Relaxed point defects in BiLiNa2O4 (P2/c)

Each is one defect in a periodic cell, named by the atoms that it adds and removes. Nearby atoms may have rearranged, and its site needn't be the most stable one. Unless it was free, the lattice is the bulk crystal's, which may come from another functional.

One O vacancy (Bi12Li12Na24O47), relaxed in r2SCAN+rVV10:
95
Lattice="-9.6704 0 -5.1961 7.4915 6.3427 -5.2016 14.9829 0 -10.4032" pbc="T T T"
O 10.61 4.004 -18.075
O 13.225 5.535 -18.103
Na 8.63 3.854 -16.926
Bi 11.512 5.429 -16.919
Bi 17.209 5.433 -16.883
O 6.652 0.719 -15.739
O 6.63 3.997 -15.7
O 12.306 4.009 -15.661
O 9.775 2.311 -15.525
O 15.55 5.643 -15.525
O 9.82 5.66 -15.534
O 21.329 5.828 -15.468
Li 4.532 4.058 -14.506
Na 7.846 2.523 -14.397
Li 10.694 3.86 -14.368
Bi 4.961 1.126 -14.257
Na 13.471 2.501 -14.298
Li 16.333 3.865 -14.307
Na 7.732 5.462 -14.295
Na 13.454 5.463 -14.295
Na 19.245 5.513 -14.293
O 11.459 2.328 -13.127
O 8.909 0.701 -12.967
O 5.666 5.635 -13.046
O 11.388 5.644 -13.024
O 17.118 5.674 -13.022
O 3.199 0.719 -12.874
O 3.165 3.964 -12.904
O 8.788 3.992 -12.862
O 14.581 4.022 -12.896
Na 12.541 3.85 -11.76
Na 1.125 0.88 -11.68
Na 12.598 0.927 -11.673
Li 9.717 2.479 -11.715
Li 15.443 2.486 -11.735
Na 1.102 3.858 -11.698
Bi 4.011 5.4 -11.7
Bi 9.703 5.416 -11.705
Bi 15.44 5.422 -11.699
Na 6.862 0.773 -11.627
Li 3.684 2.464 -11.549
Na 6.938 3.953 -11.542
O 4.894 3.947 -10.576
O -0.868 4.022 -10.492
O 10.562 4 -10.524
O -0.945 0.678 -10.424
O 4.792 0.726 -10.414
O 10.49 0.711 -10.437
O 2.339 5.621 -10.359
O 8.027 5.663 -10.364
O 13.744 5.663 -10.362
O 2.212 2.346 -10.252
O 7.916 2.314 -10.277
O 13.624 2.456 -10.309
Bi -2.617 0.938 -9.089
Bi 3.108 0.907 -9.09
Bi 8.822 0.933 -9.08
Na 0.237 2.522 -9.08
Na 5.949 2.503 -9.063
Na 11.663 2.476 -9.123
Na 0.209 5.473 -9.071
Na 5.959 5.457 -9.065
Na 11.65 5.456 -9.1
Li 3.01 3.847 -9.031
Li -2.536 3.93 -9.013
Li 8.852 3.895 -9.048
O -1.741 2.323 -7.894
O 3.949 2.332 -7.897
O 9.69 2.355 -7.913
O 9.608 5.638 -7.874
O -4.29 0.649 -7.762
O 1.425 0.676 -7.758
O 3.899 5.665 -7.823
O 7.146 0.69 -7.748
O 1.37 4.02 -7.671
O 7.057 4.058 -7.623
Na -6.334 0.873 -6.534
Na -0.638 0.89 -6.492
Na 5.071 0.884 -6.487
Li -3.532 2.519 -6.474
Li 2.225 2.486 -6.483
Li 7.909 2.546 -6.458
Na -0.653 3.835 -6.472
Na 5.083 3.846 -6.478
Bi 7.957 5.483 -6.455
O 3.117 4.038 -5.301
O -2.691 0.644 -5.226
O 3.006 0.682 -5.247
O 0.481 2.341 -5.092
O 6.19 2.34 -5.084
Bi -4.374 0.907 -3.902
Bi 1.337 0.928 -3.898
Na 4.207 2.537 -3.897
O 2.222 2.348 -2.738
O -0.342 0.719 -2.575
